Relaxed structures: P4/nmm PbClF(001) on Fd-3m Ge(110)

4 cells of PbClF(001) on 3 of Ge(110), with [110] along [001]; the film is strained by +3.8% and −2.1% in the plane and −0.7% along its normal. The learned potential PET-MAD placed the film on the substrate, for up to three pairs of terminations. DFT then relaxed up to 6 Å on each side of the interface, with the rest of the substrate held and the rest of the film rigid, and the same atoms of each slab alone.

The interface (24 Cl, 24 F, 66 Ge, 6 H and 24 Pb atoms), relaxed in r2SCAN+rVV10:
144
Lattice="0 5.658 0 -12.0024 0 0 0 0 57.6" pbc="T T F"
H -11.991 1.942 7.215
H -7.991 1.942 7.215
H -3.99 1.942 7.215
H -10.001 5.136 7.211
H -6 5.136 7.211
H -1.999 5.136 7.211
Ge -11.999 2.852 8.457
Ge -7.998 2.852 8.457
Ge -3.997 2.852 8.457
Ge -9.998 4.229 8.457
Ge -5.997 4.229 8.457
Ge -1.997 4.229 8.457
Ge -9.998 0.001 10.428
Ge -5.998 0.001 10.428
Ge -1.997 0.001 10.428
Ge -11.998 1.418 10.428
Ge -7.998 1.418 10.428
Ge -3.997 1.418 10.428
Ge -12.001 2.829 12.431
Ge -8 2.829 12.431
Ge -3.999 2.829 12.431
Ge -9.999 4.246 12.43
Ge -5.999 4.246 12.43
Ge -1.998 4.246 12.43
Ge -10.002 0 14.431
Ge -6.001 0 14.431
Ge -2 0 14.431
Ge -8.002 1.415 14.431
Ge -4.001 1.415 14.431
Ge 0 1.415 14.431
Ge -8.002 2.829 16.432
Ge -4.001 2.829 16.432
Ge 0 2.829 16.432
Ge -10.002 4.244 16.432
Ge -6.001 4.244 16.432
Ge -2 4.244 16.432
Ge -10.002 0 18.432
Ge -6.001 0 18.432
Ge -2 0 18.432
Ge -8.002 1.415 18.432
Ge -4.001 1.415 18.432
Ge 0 1.415 18.432
Ge -8.002 2.829 20.433
Ge -4.001 2.829 20.433
Ge 0 2.829 20.433
Ge -10.002 4.244 20.433
Ge -6.001 4.244 20.433
Ge -2 4.244 20.433
Ge -10.002 0 22.433
Ge -6.001 0 22.433
Ge -2 0 22.433
Ge -8.002 1.415 22.433
Ge -4.001 1.415 22.433
Ge 0 1.415 22.433
Ge -12 2.844 24.433
Ge -4.017 2.83 24.434
Ge -9.989 4.246 24.435
Ge -6.021 4.234 24.43
Ge -2.009 4.247 24.445
Ge -8.005 2.799 24.457
Ge -2.012 0.065 26.431
Ge -11.964 1.396 26.423
Ge -4.055 1.432 26.44
Ge -8.029 1.424 26.496
Ge -10 5.604 26.468
Ge -6.03 5.638 26.473
Ge -5.983 3.798 28.086
Ge -11.828 3.098 28.19
Ge -2.107 4.023 28.198
Ge -8.147 2.778 28.585
Ge -3.972 2.494 28.704
Ge -9.941 4.553 28.689
Cl -11.691 2.015 30.443
Cl -2.132 4.957 30.465
Cl -7.99 4.902 31.234
Cl -5.564 1.943 31.309
Pb -8.293 2.037 31.436
Pb -11.269 4.852 31.944
Pb -2.359 2.037 32.066
Pb -5.337 4.833 32.271
F -0.821 0.632 33.312
F -0.823 3.442 33.319
F -9.972 0.583 33.383
F -9.967 3.45 33.363
F -3.661 0.584 33.488
F -3.674 3.43 33.52
F -6.727 3.465 33.635
F -6.692 0.519 33.671
Pb -8.358 4.84 34.828
Pb -11.252 2.017 34.869
Pb -5.357 2.012 35.038
Pb -2.25 4.849 35.022
Cl -8.264 2.013 35.983
Cl -2.263 2.013 35.983
Cl -11.264 4.842 35.983
Cl -5.263 4.842 35.983
Cl -11.261 2.019 38.114
Cl -5.26 2.019 38.114
Cl -8.26 4.848 38.114
Cl -2.259 4.848 38.114
Pb -8.265 2.017 39.155
Pb -2.264 2.017 39.155
Pb -11.265 4.846 39.155
Pb -5.264 4.846 39.155
F -9.761 0.598 40.618
F -6.769 0.599 40.621
F -3.76 0.598 40.618
F -0.767 0.599 40.621
F -9.769 3.428 40.621
F -6.761 3.427 40.618
F -3.768 3.428 40.621
F -0.759 3.427 40.618
Pb -11.263 2.015 42.083
Pb -5.262 2.015 42.083
Pb -8.262 4.844 42.083
Pb -2.261 4.844 42.083
Cl -8.264 2.013 43.124
Cl -2.263 2.013 43.124
Cl -11.264 4.842 43.124
Cl -5.263 4.842 43.124
Cl -11.261 2.019 45.256
Cl -5.26 2.019 45.256
Cl -8.26 4.848 45.256
Cl -2.259 4.848 45.256
Pb -8.264 2.02 46.313
Pb -2.263 2.02 46.313
Pb -11.265 4.849 46.313
Pb -5.264 4.849 46.313
F -9.756 0.602 47.775
F -6.762 0.603 47.786
F -3.755 0.602 47.775
F -0.76 0.603 47.786
F -9.762 3.432 47.786
F -6.755 3.431 47.775
F -3.761 3.432 47.786
F -0.754 3.431 47.775
Pb -11.273 2.015 49.258
Pb -5.271 2.015 49.258
Pb -8.272 4.844 49.258
Pb -2.271 4.844 49.258
Cl -8.245 2.009 50.331
Cl -2.244 2.009 50.331
Cl -11.246 4.838 50.331
Cl -5.245 4.838 50.331

The strained slab of P4/nmm PbClF(001) alone (24 Cl, 24 F and 24 Pb atoms), relaxed in r2SCAN+rVV10:
72
Lattice="0 5.658 0 -12.0024 0 0 0 0 33.6" pbc="T T F"
Cl -11.212 2.016 7.125
Cl -5.217 2.011 7.125
Cl -8.216 4.845 7.126
Cl -2.213 4.845 7.123
Pb -8.392 2.018 8.207
Pb -2.393 2.017 8.203
Pb -11.393 4.846 8.203
Pb -5.393 4.847 8.205
F -9.8 0.606 9.666
F -6.796 0.596 9.671
F -3.797 0.606 9.668
F -0.797 0.595 9.669
F -9.799 3.424 9.669
F -6.797 3.433 9.667
F -3.797 3.425 9.672
F -0.797 3.436 9.665
Pb -11.32 2.016 11.13
Pb -5.319 2.017 11.132
Pb -8.32 4.845 11.13
Pb -2.317 4.845 11.131
Cl -8.289 2.018 12.181
Cl -2.288 2.018 12.181
Cl -11.29 4.847 12.181
Cl -5.289 4.847 12.181
Cl -11.286 2.023 14.312
Cl -5.285 2.023 14.312
Cl -8.285 4.853 14.312
Cl -2.284 4.853 14.312
Pb -8.29 2.022 15.353
Pb -2.289 2.022 15.353
Pb -11.291 4.851 15.353
Pb -5.289 4.851 15.353
F -9.787 0.603 16.816
F -6.794 0.603 16.819
F -3.785 0.603 16.816
F -0.793 0.603 16.819
F -9.794 3.432 16.819
F -6.786 3.432 16.816
F -3.793 3.432 16.819
F -0.785 3.432 16.816
Pb -11.288 2.02 18.281
Pb -5.287 2.02 18.281
Pb -8.288 4.849 18.281
Pb -2.286 4.849 18.281
Cl -8.289 2.018 19.323
Cl -2.288 2.018 19.323
Cl -11.29 4.847 19.323
Cl -5.289 4.847 19.323
Cl -11.286 2.023 21.454
Cl -5.285 2.023 21.454
Cl -8.285 4.853 21.454
Cl -2.284 4.853 21.454
Pb -8.29 2.024 22.511
Pb -2.288 2.024 22.511
Pb -11.29 4.853 22.511
Pb -5.289 4.853 22.511
F -9.781 0.607 23.973
F -6.787 0.608 23.984
F -3.78 0.607 23.973
F -0.786 0.608 23.984
F -9.788 3.437 23.984
F -6.781 3.436 23.973
F -3.786 3.437 23.984
F -0.779 3.436 23.973
Pb -11.298 2.02 25.456
Pb -5.297 2.02 25.456
Pb -8.297 4.849 25.456
Pb -2.296 4.849 25.456
Cl -8.271 2.014 26.529
Cl -2.269 2.014 26.529
Cl -11.271 4.843 26.529
Cl -5.27 4.843 26.529
